Relaxed surfaces of VPt3 (I4/mmm)

Miller indices refer to the conventional cell with roughly a = 3.9 Å, c = 7.8 Å. A slab's termination, or an adsorbate's site, needn't be the most stable one. Unless it was free, the lattice is the bulk crystal's, which may come from another functional.

A (112) slab (18 Pt and 6 V atoms), relaxed in r2SCAN:
24
Lattice="4.8067 0 0 0 5.4578 0 0 0 25.7979" pbc="T T F"
Pt 1.545 0 7.237
Pt 4.002 1.328 7.311
Pt 4.002 4.13 7.311
V 1.575 2.729 7.412
V 0.032 0 9.439
Pt 4.786 2.729 9.542
Pt 2.398 1.361 9.56
Pt 2.398 4.097 9.56
Pt 3.256 0 11.784
Pt 0.844 1.363 11.776
V 3.262 2.729 11.775
Pt 0.844 4.095 11.776
V 1.695 0 14.023
Pt 4.112 1.366 14.022
Pt 1.701 2.729 14.014
Pt 4.112 4.092 14.022
Pt 2.559 1.368 16.239
Pt 2.559 4.09 16.239
Pt 0.17 0 16.257
V 0.118 2.729 16.36
V 3.381 0 18.385
Pt 0.955 1.401 18.488
Pt 0.955 4.057 18.488
Pt 3.412 2.729 18.562

A (001) slab (18 Pt and 6 V atoms), relaxed in r2SCAN:
24
Lattice="5.463 0 0 0 5.4578 0 0 0 26.4254" pbc="T T F"
Pt 4.097 1.365 7.686
Pt 4.097 4.093 7.686
Pt 0.557 0 8.933
Pt 2.173 2.729 8.931
V 2.888 0 9.4
V 5.306 2.729 9.399
Pt 1.365 1.364 11.211
Pt 4.097 1.364 11.219
Pt 1.365 4.093 11.211
Pt 4.097 4.093 11.219
V 0.021 0 13.213
Pt 2.721 0 13.213
Pt 0.01 2.729 13.213
V 2.709 2.729 13.213
Pt 1.365 1.364 15.215
Pt 4.097 1.364 15.207
Pt 1.365 4.093 15.215
Pt 4.097 4.093 15.207
V 2.888 0 17.026
V 5.306 2.729 17.026
Pt 0.557 0 17.493
Pt 2.173 2.729 17.494
Pt 4.097 1.365 18.739
Pt 4.097 4.093 18.739

A (114) slab (48 Pt and 16 V atoms, net moment 1.9 μB), relaxed in r2SCAN:
64
Lattice="5.463 0 0 0 13.4805 0 0 0 27.3705" pbc="T T F"
Pt 2.731 0.118 7.395
V 0 13.22 7.449
Pt 1.4 11.165 8.149
Pt 4.063 11.165 8.149
Pt 1.334 4.229 8.296
Pt 4.129 4.229 8.296
Pt 0 1.966 8.373
Pt 2.731 8.94 8.832
V 2.731 2.162 8.95
V 0 8.971 8.998
Pt 1.374 6.692 9.61
Pt 4.088 6.692 9.61
Pt 1.357 13.471 9.745
Pt 4.106 13.471 9.745
V 0 4.437 10.502
Pt 2.731 4.513 10.548
V 2.731 11.066 10.477
Pt 0 11.177 10.503
Pt 1.36 2.181 11.275
Pt 4.103 2.181 11.275
Pt 1.368 8.879 11.306
Pt 4.095 8.879 11.306
Pt 0 6.599 12.017
V 2.731 6.637 12.077
V 0 13.382 12.086
Pt 2.731 13.36 12.089
Pt 1.365 4.347 12.929
Pt 4.098 4.347 12.929
Pt 1.365 11.105 12.886
Pt 4.098 11.105 12.886
Pt 0 2.087 13.672
V 2.731 2.111 13.703
V 0 8.826 13.668
Pt 2.731 8.85 13.698
Pt 1.366 6.59 14.442
Pt 4.097 6.59 14.442
Pt 1.367 13.313 14.485
Pt 4.096 13.313 14.485
V 0 4.3 15.293
V 2.731 11.036 15.285
Pt 0 11.058 15.281
Pt 2.731 4.338 15.353
Pt 1.363 2.058 16.064
Pt 4.1 2.058 16.064
Pt 1.371 8.756 16.095
Pt 4.092 8.756 16.095
Pt 0 6.424 16.823
V 2.731 6.5 16.868
Pt 2.731 13.241 16.867
V 0 13.351 16.894
Pt 1.374 10.946 17.625
Pt 4.089 10.946 17.625
Pt 1.357 4.245 17.761
Pt 4.106 4.245 17.761
V 2.731 1.966 18.373
V 0 8.775 18.421
Pt 0 1.997 18.539
Pt 2.731 8.971 18.997
Pt 1.398 6.709 19.074
Pt 4.065 6.709 19.074
Pt 1.331 13.252 19.222
Pt 4.132 13.252 19.222
V 2.731 11.198 19.921
Pt 0 10.819 19.975

A (111) slab (48 Pt and 16 V atoms), relaxed in r2SCAN:
64
Lattice="5.4578 0 0 0 16.7372 0 0 0 26.1785" pbc="T T F"
Pt 1.368 11.707 7.452
Pt 4.09 11.707 7.452
Pt 2.729 13.998 7.893
V 0 13.935 8.11
Pt 1.396 16.186 8.654
Pt 4.061 16.186 8.654
Pt 2.729 1.815 9.186
Pt 0 10.133 9.171
V 2.729 10.289 9.312
V 0 1.74 9.361
Pt 1.395 4.038 9.874
Pt 4.063 4.038 9.874
Pt 1.366 12.52 9.973
Pt 4.092 12.52 9.973
Pt 2.729 6.402 10.418
V 2.729 14.822 10.503
V 0 6.357 10.573
Pt 0 14.84 10.619
Pt 1.371 8.693 11.002
Pt 4.087 8.693 11.002
Pt 1.374 0.374 11.223
Pt 4.084 0.374 11.223
V 2.729 2.67 11.71
V 0 10.969 11.737
Pt 0 2.696 11.835
Pt 2.729 11.049 11.86
Pt 1.366 4.991 12.436
Pt 4.092 4.991 12.436
Pt 1.372 13.39 12.492
Pt 4.086 13.39 12.492
V 2.729 7.302 12.931
Pt 0 7.315 13.023
V 0 15.677 13.247
Pt 2.729 15.664 13.156
Pt 1.363 1.251 13.742
Pt 4.095 1.251 13.742
Pt 1.357 9.589 13.687
Pt 4.101 9.589 13.687
Pt 2.729 3.545 14.344
Pt 0 11.93 14.319
V 2.729 12.009 14.442
V 0 3.571 14.468
Pt 1.355 5.868 14.956
Pt 4.102 5.868 14.956
Pt 1.358 14.286 15.176
Pt 4.1 14.286 15.176
Pt 2.729 8.139 15.56
V 2.729 16.622 15.606
V 0 8.157 15.675
Pt 0 16.577 15.76
Pt 1.363 10.459 16.206
Pt 4.095 10.459 16.206
Pt 1.334 2.204 16.305
Pt 4.124 2.204 16.305
V 2.729 4.502 16.817
V 0 12.69 16.867
Pt 0 4.427 16.992
Pt 2.729 12.846 17.007
Pt 1.332 6.793 17.525
Pt 4.125 6.793 17.525
V 2.729 9.044 18.069
Pt 0 8.981 18.285
Pt 1.361 11.272 18.727
Pt 4.097 11.272 18.727
